Relaxed structures from a DFT study of Hf on Co's site at the basal ⟨a⟩ edge dislocation in Co (P63/mmc)

They can include metastable forms and reference structures, such as a clean host or a free molecule. Learned potentials proposed many of the starting structures, and made any amorphous part.

The defect in the dipole's cell (Co743Hf, net moment 1230.5 μB), relaxed in RPBE with the first 502 atoms held:
744
Lattice="39.1538 0 0 0.0682 24.4975 2.1788 0 0 8.7151" pbc="T T T"
Co 9.427 5.296 0.511
Co 12.111 5.293 0.528
Co 6.728 5.303 0.561
Co 14.832 5.261 0.603
Co 19.924 0.987 0.742
Co 17.309 1.12 0.718
Co 14.694 1.227 0.691
Co 6.795 1.272 0.68
Co 9.428 1.291 0.673
Co 12.07 1.279 0.676
Co 25.227 4.828 0.71
Co 22.678 4.904 0.705
Co 20.113 5.01 0.694
Co 17.511 5.135 0.667
Co 25.126 0.775 0.777
Co 22.529 0.862 0.76
Co 5.88 9.446 0.857
Co 10.704 9.447 0.927
Co 8.297 9.457 0.914
Co 13.114 9.45 0.887
Co 8.098 3.301 1.234
Co 10.758 3.294 1.22
Co 16.056 3.208 1.316
Co 13.414 3.287 1.257
Co 24.245 15.09 1.342
Co 23.881 2.838 1.432
Co 21.295 2.939 1.408
Co 18.688 3.068 1.37
Co 24.046 6.899 1.417
Co 21.556 6.989 1.432
Co 24.162 10.996 1.392
Co 21.711 11.099 1.433
Co 21.816 15.221 1.413
Co 19.091 7.109 1.463
Co 16.668 7.256 1.538
Co 19.27 11.233 1.478
Co 16.831 11.371 1.524
Co 19.377 15.364 1.459
Co 2.073 15.455 1.482
Co 4.541 15.55 1.504
Co 16.923 15.485 1.489
Co 7.018 15.61 1.521
Co 9.498 15.634 1.53
Co 11.977 15.621 1.527
Co 14.454 15.571 1.511
Co 7.053 11.51 1.598
Co 9.497 11.519 1.625
Co 11.937 11.513 1.614
Co 14.385 11.471 1.573
Co 7.105 7.394 1.748
Co 14.284 7.38 1.679
Co 9.499 7.357 1.81
Co 11.901 7.366 1.789
Co 29.078 17.145 2.542
Co 26.68 17.123 2.584
Co 31.478 17.118 2.581
Co 8.084 5.301 2.708
Co 10.768 5.293 2.689
Co 13.466 5.29 2.739
Co 26.629 12.991 2.748
Co 24.3 17.139 2.715
Co 33.857 17.119 2.71
Co 16.184 5.202 2.819
Co 24.104 8.946 2.848
Co 24.179 13.047 2.793
Co 21.736 13.16 2.842
Co 21.909 17.282 2.842
Co 36.248 17.255 2.838
Co 23.828 0.813 2.948
Co 21.228 0.921 2.93
Co 18.617 1.054 2.909
Co 5.487 1.244 2.867
Co 16.001 1.18 2.883
Co 8.109 1.286 2.854
Co 10.75 1.288 2.852
Co 13.384 1.26 2.861
Co 23.953 4.862 2.887
Co 21.398 4.954 2.88
Co 18.818 5.07 2.862
Co 21.639 9.041 2.872
Co 19.189 9.169 2.905
Co 19.297 13.301 2.887
Co 16.854 13.429 2.932
Co 19.474 17.422 2.902
Co 38.682 17.392 2.898
Co 2 17.507 2.923
Co 17 17.535 2.927
Co 4.494 17.596 2.936
Co 14.507 17.618 2.94
Co 6.996 17.656 2.944
Co 9.501 17.681 2.947
Co 12.005 17.668 2.946
Co 1.774 21.559 2.94
Co 17.234 21.588 2.938
Co 4.356 21.657 2.92
Co 6.929 21.723 2.91
Co 12.077 21.736 2.91
Co 14.652 21.68 2.919
Co 9.502 21.751 2.907
Co 26.424 0.747 2.964
Co 16.754 9.315 2.956
Co 14.325 9.43 3.032
Co 4.591 13.5 2.958
Co 14.402 13.522 2.971
Co 7.047 13.562 2.987
Co 9.499 13.581 2.998
Co 11.949 13.57 2.994
Co 22.46 21.324 3.022
Co 35.703 21.3 3.024
Co 38.328 21.434 2.974
Co 19.834 21.465 2.972
Co 9.501 9.449 3.107
Co 7.091 9.462 3.068
Co 11.908 9.45 3.091
Co 25.101 21.222 3.082
Co 27.752 21.205 3.129
Co 30.413 21.201 3.13
Co 33.064 21.208 3.083
Co 6.774 3.299 3.437
Co 9.428 3.297 3.399
Co 12.088 3.293 3.412
Co 27.871 15.05 3.433
Co 17.375 3.14 3.523
Co 14.736 3.26 3.465
Co 25.459 15.054 3.483
Co 25.169 2.801 3.617
Co 22.59 2.884 3.6
Co 19.995 3.001 3.57
Co 22.799 6.94 3.602
Co 20.319 7.046 3.622
Co 22.936 11.042 3.591
Co 25.389 10.961 3.555
Co 20.49 11.164 3.634
Co 23.031 15.149 3.56
Co 20.598 15.294 3.617
Co 3.142 19.59 3.646
Co 15.861 19.616 3.647
Co 5.689 19.667 3.643
Co 8.231 19.712 3.642
Co 10.772 19.718 3.642
Co 13.314 19.685 3.644
Co 21.213 23.411 3.63
Co 18.601 23.545 3.607
Co 3.012 23.633 3.595
Co 5.606 23.722 3.579
Co 13.402 23.739 3.573
Co 15.998 23.662 3.589
Co 8.2 23.768 3.565
Co 10.802 23.773 3.561
Co 17.873 7.18 3.671
Co 18.051 11.304 3.68
Co 15.61 11.429 3.727
Co 18.152 15.428 3.654
Co 3.305 15.506 3.672
Co 15.69 15.533 3.68
Co 5.779 15.585 3.692
Co 8.258 15.627 3.706
Co 10.738 15.632 3.709
Co 13.216 15.601 3.699
Co 34.491 19.244 3.732
Co 23.664 19.266 3.73
Co 21.01 19.397 3.677
Co 37.147 19.369 3.677
Co 0.583 19.487 3.654
Co 18.421 19.517 3.656
Co 26.449 23.228 3.676
Co 29.087 23.209 3.681
Co 23.829 23.294 3.657
Co 15.473 7.331 3.782
Co 5.828 11.487 3.755
Co 8.277 11.519 3.794
Co 10.717 11.517 3.803
Co 13.16 11.499 3.775
Co 26.388 19.205 3.81
Co 29.078 19.205 3.846
Co 31.767 19.197 3.812
Co 13.095 7.382 3.925
Co 8.299 7.373 3.97
Co 10.701 7.354 3.988
Co 27.876 17.14 4.731
Co 30.28 17.137 4.73
Co 25.489 17.111 4.819
Co 32.668 17.101 4.815
Co 6.728 5.302 4.919
Co 9.427 5.296 4.868
Co 12.111 5.294 4.886
Co 25.404 13.011 4.948
Co 14.694 1.227 5.049
Co 6.795 1.272 5.037
Co 9.428 1.291 5.031
Co 12.07 1.279 5.034
Co 17.511 5.135 5.024
Co 14.831 5.261 4.96
Co 25.342 8.911 5.017
Co 22.87 8.989 5.038
Co 22.956 13.097 4.997
Co 20.517 13.23 5.044
Co 23.109 17.205 4.966
Co 35.048 17.182 4.961
Co 25.126 0.775 5.135
Co 22.529 0.862 5.118
Co 19.924 0.987 5.099
Co 17.309 1.12 5.075
Co 25.227 4.828 5.067
Co 22.678 4.904 5.063
Co 20.113 5.01 5.052
Co 20.412 9.102 5.065
Co 17.97 9.241 5.106
Co 18.077 13.368 5.088
Co 15.628 13.481 5.131
Co 37.459 17.326 5.054
Co 20.697 17.355 5.057
Co 0.76 17.452 5.092
Co 18.241 17.482 5.096
Co 3.245 17.555 5.109
Co 5.744 17.63 5.119
Co 13.257 17.647 5.123
Co 15.755 17.58 5.113
Co 8.248 17.673 5.125
Co 10.753 17.679 5.126
Co 0.477 21.499 5.134
Co 18.531 21.53 5.132
Co 3.067 21.612 5.108
Co 15.941 21.639 5.106
Co 5.642 21.695 5.093
Co 8.215 21.742 5.087
Co 10.789 21.749 5.087
Co 13.364 21.713 5.092
Co 5.88 9.446 5.214
Co 15.539 9.382 5.171
Co 13.114 9.45 5.245
Co 5.819 13.536 5.153
Co 8.274 13.576 5.174
Co 10.724 13.579 5.176
Co 13.175 13.552 5.164
Co 34.384 21.243 5.232
Co 23.78 21.263 5.231
Co 21.144 21.395 5.174
Co 37.018 21.367 5.176
Co 10.704 9.447 5.285
Co 8.297 9.457 5.272
Co 26.425 21.207 5.288
Co 29.083 21.204 5.315
Co 31.741 21.198 5.289
Co 8.099 3.301 5.591
Co 10.759 3.294 5.577
Co 13.414 3.287 5.615
Co 26.667 15.046 5.632
Co 29.075 15.052 5.604
Co 18.688 3.068 5.727
Co 16.056 3.208 5.674
Co 24.162 10.996 5.749
Co 24.245 15.089 5.7
Co 6.902 23.75 5.75
Co 9.5 23.775 5.739
Co 12.103 23.761 5.744
Co 23.881 2.838 5.789
Co 21.295 2.939 5.766
Co 24.046 6.899 5.774
Co 21.556 6.989 5.789
Co 19.091 7.109 5.82
Co 21.711 11.099 5.791
Co 19.27 11.233 5.835
Co 21.816 15.221 5.771
Co 19.377 15.364 5.816
Co 2.073 15.455 5.839
Co 16.923 15.485 5.847
Co 38.447 19.429 5.842
Co 1.865 19.542 5.828
Co 19.71 19.459 5.843
Co 4.416 19.633 5.823
Co 17.138 19.57 5.829
Co 6.96 19.694 5.821
Co 9.501 19.72 5.82
Co 12.043 19.706 5.822
Co 14.587 19.655 5.824
Co 22.522 23.348 5.822
Co 25.137 23.254 5.847
Co 19.906 23.478 5.797
Co 17.298 23.608 5.777
Co 4.309 23.683 5.766
Co 14.7 23.706 5.76
Co 16.668 7.256 5.895
Co 16.831 11.371 5.882
Co 14.385 11.471 5.93
Co 4.541 15.55 5.861
Co 7.018 15.61 5.879
Co 9.498 15.634 5.888
Co 11.977 15.621 5.884
Co 14.454 15.571 5.869
Co 22.325 19.331 5.877
Co 35.831 19.305 5.878
Co 27.766 23.214 5.859
Co 14.284 7.38 6.036
Co 7.053 11.51 5.956
Co 9.497 11.519 5.982
Co 11.937 11.513 5.972
Co 25.026 19.218 5.951
Co 27.737 19.205 6.015
Co 30.42 19.202 6.016
Co 33.129 19.204 5.953
Co 7.105 7.393 6.106
Co 11.901 7.366 6.147
Co 9.498 7.357 6.167
Co 26.68 17.123 6.941
Co 29.078 17.146 6.9
Co 31.477 17.117 6.939
Co 10.768 5.293 7.047
Co 8.084 5.301 7.065
Co 13.467 5.29 7.097
Co 26.629 12.991 7.106
Co 24.3 17.137 7.073
Co 33.857 17.12 7.067
Co 5.487 1.244 7.225
Co 16.001 1.18 7.24
Co 8.109 1.286 7.211
Co 10.75 1.288 7.21
Co 13.385 1.26 7.218
Co 23.953 4.862 7.244
Co 21.398 4.954 7.237
Co 18.818 5.07 7.22
Co 16.184 5.202 7.176
Co 24.104 8.946 7.205
Co 21.639 9.041 7.229
Co 24.179 13.047 7.151
Co 21.736 13.16 7.199
Co 19.297 13.3 7.245
Co 21.909 17.282 7.2
Co 36.248 17.255 7.195
Co 26.424 0.747 7.322
Co 23.828 0.813 7.305
Co 21.228 0.921 7.288
Co 18.617 1.054 7.266
Co 19.189 9.169 7.262
Co 16.754 9.314 7.314
Co 16.854 13.429 7.289
Co 4.591 13.5 7.315
Co 14.402 13.522 7.328
Co 7.047 13.562 7.345
Co 19.474 17.422 7.259
Co 38.682 17.392 7.256
Co 2 17.507 7.28
Co 17.001 17.535 7.285
Co 4.494 17.596 7.293
Co 14.507 17.618 7.297
Co 6.996 17.656 7.302
Co 9.501 17.681 7.305
Co 12.005 17.668 7.304
Co 38.328 21.434 7.332
Co 19.834 21.465 7.33
Co 1.774 21.558 7.298
Co 17.234 21.588 7.296
Co 4.356 21.658 7.278
Co 6.929 21.723 7.268
Co 12.077 21.736 7.267
Co 14.652 21.68 7.276
Co 9.502 21.751 7.265
Co 14.325 9.43 7.389
Co 7.091 9.461 7.426
Co 11.908 9.45 7.449
Co 9.499 13.581 7.356
Co 11.949 13.57 7.351
Co 25.101 21.222 7.439
Co 33.064 21.208 7.441
Co 22.461 21.324 7.38
Co 35.703 21.3 7.382
Co 9.501 9.449 7.464
Co 27.753 21.205 7.486
Co 30.413 21.201 7.487
Co 6.773 3.299 7.794
Co 9.428 3.296 7.756
Co 12.088 3.293 7.769
Co 14.736 3.26 7.823
Co 25.459 15.055 7.841
Co 27.871 15.051 7.79
Co 19.995 3.001 7.927
Co 17.375 3.14 7.881
Co 22.936 11.042 7.948
Co 25.389 10.961 7.912
Co 23.031 15.149 7.917
Co 5.605 23.722 7.937
Co 13.402 23.739 7.93
Co 15.998 23.662 7.947
Co 8.2 23.768 7.922
Co 10.802 23.773 7.919
Co 25.169 2.801 7.975
Co 22.59 2.884 7.958
Co 22.799 6.94 7.959
Co 20.319 7.046 7.98
Co 17.873 7.18 8.028
Co 20.49 11.164 7.992
Co 18.051 11.304 8.037
Co 20.598 15.294 7.975
Co 18.152 15.428 8.011
Co 3.305 15.506 8.03
Co 15.69 15.532 8.037
Co 5.779 15.585 8.049
Co 21.01 19.397 8.035
Co 37.147 19.368 8.035
Co 0.583 19.487 8.012
Co 18.421 19.517 8.013
Co 3.142 19.59 8.003
Co 15.861 19.616 8.005
Co 5.689 19.667 8
Co 8.231 19.712 7.999
Co 10.772 19.718 8
Co 13.314 19.685 8.001
Co 26.449 23.228 8.033
Co 29.087 23.209 8.039
Co 23.829 23.294 8.014
Co 21.214 23.411 7.987
Co 18.601 23.545 7.965
Co 3.012 23.633 7.953
Co 15.473 7.33 8.139
Co 15.61 11.429 8.085
Co 5.828 11.487 8.112
Co 13.16 11.5 8.132
Co 8.258 15.627 8.063
Co 10.738 15.632 8.067
Co 13.216 15.601 8.056
Co 34.491 19.245 8.09
Co 23.664 19.265 8.088
Co 8.276 11.519 8.152
Co 10.717 11.517 8.16
Co 26.389 19.205 8.168
Co 29.079 19.205 8.204
Co 31.768 19.196 8.169
Co 8.298 7.372 8.327
Co 10.701 7.354 8.346
Co 13.095 7.382 8.282
Co 27.876 17.14 9.089
Co 30.281 17.137 9.088
Co 25.489 17.112 9.176
Co 32.668 17.101 9.172
Co 25.404 13.012 9.306
Co 23.109 17.205 9.323
Co 35.048 17.182 9.318
Co 25.342 8.911 9.374
Co 22.87 8.989 9.395
Co 20.412 9.102 9.423
Co 22.956 13.097 9.354
Co 20.517 13.23 9.401
Co 18.077 13.368 9.446
Co 37.459 17.326 9.411
Co 20.697 17.355 9.415
Co 0.76 17.452 9.449
Co 5.642 21.695 9.45
Co 8.215 21.742 9.444
Co 10.789 21.749 9.444
Co 13.364 21.713 9.449
Co 17.97 9.241 9.464
Co 15.539 9.382 9.529
Co 5.819 13.536 9.511
Co 15.628 13.481 9.489
Co 8.274 13.576 9.531
Co 10.724 13.579 9.534
Co 13.175 13.551 9.521
Co 18.241 17.482 9.453
Co 3.245 17.555 9.466
Co 5.744 17.63 9.477
Co 13.257 17.647 9.48
Co 15.755 17.58 9.471
Co 8.248 17.673 9.482
Co 10.753 17.679 9.484
Co 21.144 21.395 9.532
Co 37.018 21.367 9.533
Co 0.477 21.499 9.492
Co 18.531 21.53 9.49
Co 3.066 21.612 9.465
Co 15.941 21.639 9.463
Co 26.425 21.207 9.645
Co 31.741 21.198 9.647
Co 34.384 21.243 9.589
Co 23.78 21.263 9.588
Co 29.083 21.204 9.672
Co 26.667 15.047 9.99
Co 29.075 15.052 9.961
Co 17.298 23.608 10.134
Co 4.309 23.683 10.124
Co 6.902 23.75 10.108
Co 14.7 23.706 10.117
Co 9.5 23.776 10.097
Co 12.103 23.761 10.102
Co 22.325 19.33 10.234
Co 35.831 19.305 10.236
Co 38.447 19.429 10.2
Co 1.865 19.542 10.185
Co 19.71 19.459 10.2
Co 4.416 19.632 10.18
Co 17.138 19.57 10.187
Co 6.96 19.694 10.178
Co 9.501 19.72 10.178
Co 12.043 19.706 10.179
Co 14.587 19.655 10.181
Co 27.766 23.214 10.216
Co 22.522 23.348 10.18
Co 25.137 23.254 10.204
Co 19.906 23.478 10.154
Co 25.026 19.219 10.308
Co 33.129 19.204 10.31
Co 27.738 19.205 10.373
Co 30.42 19.201 10.373
Co 4.014 5.224 0.644
Co 1.571 1.084 0.727
Co 4.182 1.201 0.7
Co 27.765 4.784 0.711
Co 30.308 4.778 0.712
Co 32.874 4.837 0.707
Co 37.928 4.998 0.703
Co 1.38 5.096 0.689
Co 27.723 0.729 0.792
Co 30.325 0.725 0.794
Co 32.919 0.746 0.786
Co 35.515 0.835 0.772
Co 38.12 0.941 0.752
Co 35.401 4.79 0.79
Co 2.82 3.165 1.349
Co 5.454 3.277 1.289
Co 29.026 2.747 1.449
Co 26.454 2.772 1.444
Co 31.599 2.767 1.448
Co 36.774 2.888 1.437
Co 0.201 3.033 1.395
Co 26.54 6.841 1.409
Co 29.035 6.818 1.407
Co 31.528 6.833 1.414
Co 39.06 7.076 1.448
Co 26.614 10.938 1.364
Co 29.062 10.919 1.356
Co 31.513 10.926 1.362
Co 33.957 11.008 1.401
Co 36.439 11.1 1.438
Co 36.336 15.199 1.409
Co 34.16 2.797 1.453
Co 34.012 6.884 1.516
Co 36.598 6.969 1.52
Co 2.342 7.207 1.494
Co 38.877 11.196 1.464
Co 2.163 11.333 1.507
Co 38.776 15.337 1.453
Co 4.734 7.352 1.604
Co 4.604 11.449 1.552
Co 29.069 12.982 2.728
Co 31.51 12.986 2.744
Co 2.691 5.162 2.848
Co 5.367 5.28 2.782
Co 26.577 8.888 2.829
Co 29.055 8.866 2.82
Co 31.536 8.885 2.823
Co 33.963 13.04 2.799
Co 36.408 13.144 2.845
Co 36.814 0.887 2.946
Co 0.269 1.017 2.915
Co 2.878 1.146 2.892
Co 26.494 4.801 2.888
Co 29.033 4.778 2.889
Co 31.575 4.79 2.886
Co 34.117 4.838 2.929
Co 36.678 4.922 2.926
Co 0.088 5.036 2.872
Co 34.014 8.944 2.877
Co 36.493 9.03 2.898
Co 38.949 9.14 2.887
Co 2.239 9.27 2.93
Co 38.85 13.269 2.879
Co 2.14 13.397 2.918
Co 29.022 0.722 2.973
Co 31.621 0.735 2.966
Co 34.22 0.788 2.962
Co 4.668 9.404 2.995
Co 30.277 15.048 3.431
Co 4.136 3.23 3.498
Co 27.839 10.924 3.536
Co 30.286 10.922 3.535
Co 32.688 15.047 3.48
Co 30.312 2.748 3.627
Co 27.74 2.754 3.625
Co 32.88 2.776 3.626
Co 35.465 2.861 3.616
Co 38.061 2.958 3.593
Co 1.509 3.096 3.552
Co 27.786 6.825 3.585
Co 30.282 6.821 3.586
Co 25.291 6.866 3.59
Co 32.773 6.855 3.604
Co 35.309 6.922 3.621
Co 37.831 7.021 3.621
Co 1.129 7.139 3.642
Co 32.737 10.963 3.555
Co 35.201 11.028 3.59
Co 37.657 11.147 3.627
Co 35.119 15.134 3.555
Co 37.555 15.269 3.612
Co 0.846 15.397 3.647
Co 36.956 23.379 3.638
Co 0.414 23.506 3.615
Co 3.544 7.281 3.716
Co 0.944 11.268 3.664
Co 3.382 11.396 3.707
Co 31.722 23.213 3.679
Co 34.342 23.271 3.664
Co 5.922 7.397 3.859
Co 27.848 12.984 4.912
Co 30.287 12.982 4.909
Co 32.731 13.012 4.947
Co 1.39 5.096 5.043
Co 4.018 5.225 4.999
Co 27.814 8.873 5.001
Co 30.289 8.873 5
Co 32.759 8.914 5.015
Co 35.186 13.093 4.997
Co 37.632 13.21 5.04
Co 27.721 0.729 5.148
Co 30.32 0.723 5.149
Co 32.915 0.749 5.141
Co 35.517 0.825 5.129
Co 38.124 0.945 5.108
Co 1.575 1.082 5.082
Co 4.184 1.2 5.057
Co 27.762 4.783 5.067
Co 30.297 4.776 5.068
Co 32.826 4.805 5.071
Co 35.394 4.903 5.12
Co 37.977 4.975 5.063
Co 35.255 8.958 5.074
Co 37.735 9.087 5.058
Co 1.024 9.205 5.087
Co 3.456 9.342 5.137
Co 0.919 13.335 5.077
Co 3.365 13.454 5.116
Co 5.454 3.277 5.646
Co 31.48 15.045 5.63
Co 2.821 3.163 5.705
Co 33.992 6.886 5.712
Co 36.619 6.971 5.722
Co 26.613 10.938 5.722
Co 29.061 10.922 5.713
Co 31.511 10.94 5.724
Co 33.969 11.009 5.735
Co 33.903 15.078 5.695
Co 29.025 2.744 5.806
Co 26.454 2.772 5.801
Co 31.598 2.755 5.809
Co 34.174 2.792 5.783
Co 36.761 2.888 5.767
Co 0.204 3.024 5.756
Co 26.538 6.841 5.766
Co 29.03 6.818 5.761
Co 31.515 6.833 5.765
Co 39.07 7.077 5.804
Co 2.346 7.208 5.848
Co 36.428 11.102 5.775
Co 38.877 11.207 5.826
Co 36.336 15.199 5.766
Co 38.776 15.336 5.811
Co 35.649 23.316 5.828
Co 38.263 23.442 5.803
Co 1.715 23.572 5.783
Co 2.163 11.335 5.864
Co 4.604 11.45 5.909
Co 30.407 23.207 5.86
Co 33.034 23.235 5.85
Co 4.735 7.352 5.961
Co 5.367 5.281 7.14
Co 29.068 12.985 7.085
Co 31.507 12.993 7.103
Co 33.96 13.041 7.15
Co 2.88 1.144 7.249
Co 34.059 4.74 7.229
Co 26.492 4.8 7.246
Co 29.025 4.774 7.247
Co 36.741 4.839 7.228
Co 0.111 5.031 7.237
Co 2.697 5.16 7.205
Co 26.575 8.889 7.187
Co 29.047 8.868 7.178
Co 31.517 8.89 7.187
Co 33.968 9.033 7.18
Co 36.531 9.118 7.208
Co 36.409 13.143 7.198
Co 38.852 13.274 7.237
Co 29.021 0.719 7.33
Co 31.617 0.727 7.323
Co 34.215 0.788 7.313
Co 36.819 0.888 7.296
Co 0.274 1.009 7.272
Co 31.552 4.781 7.25
Co 38.966 9.145 7.253
Co 2.246 9.273 7.288
Co 2.141 13.399 7.275
Co 4.67 9.406 7.353
Co 32.689 15.048 7.838
Co 30.276 15.05 7.79
Co 1.514 3.091 7.911
Co 4.138 3.229 7.856
Co 27.779 6.824 7.943
Co 30.263 6.82 7.942
Co 25.289 6.865 7.949
Co 32.696 6.852 7.943
Co 27.836 10.926 7.895
Co 30.281 10.927 7.894
Co 32.727 10.978 7.919
Co 35.197 11.035 7.949
Co 35.119 15.132 7.913
Co 30.306 2.742 7.987
Co 27.738 2.753 7.984
Co 32.869 2.759 7.995
Co 35.467 2.858 7.972
Co 38.074 2.944 7.959
Hf 35.3 6.913 7.969
Co 37.9 7.02 7.968
Co 1.148 7.139 8
Co 37.663 11.158 7.992
Co 0.948 11.271 8.022
Co 37.554 15.268 7.97
Co 0.846 15.398 8.006
Co 31.722 23.212 8.036
Co 34.341 23.27 8.02
Co 36.958 23.377 7.995
Co 0.415 23.505 7.972
Co 3.552 7.279 8.075
Co 3.384 11.398 8.066
Co 5.924 7.398 8.217
Co 27.85 12.984 9.27
Co 30.29 12.98 9.27
Co 32.735 13.015 9.306
Co 27.818 8.872 9.36
Co 30.3 8.871 9.359
Co 32.803 8.881 9.365
Co 37.701 9.051 9.408
Co 1.015 9.203 9.445
Co 35.187 13.086 9.357
Co 37.63 13.214 9.399
Co 0.917 13.334 9.436
Co 35.255 9.073 9.46
Co 3.452 9.34 9.496
Co 3.364 13.453 9.475
Co 31.48 15.045 9.988
Co 33.904 15.077 10.054
Co 1.716 23.571 10.142
Co 30.405 23.205 10.219
Co 33.034 23.235 10.209
Co 35.649 23.32 10.187
Co 38.263 23.442 10.161
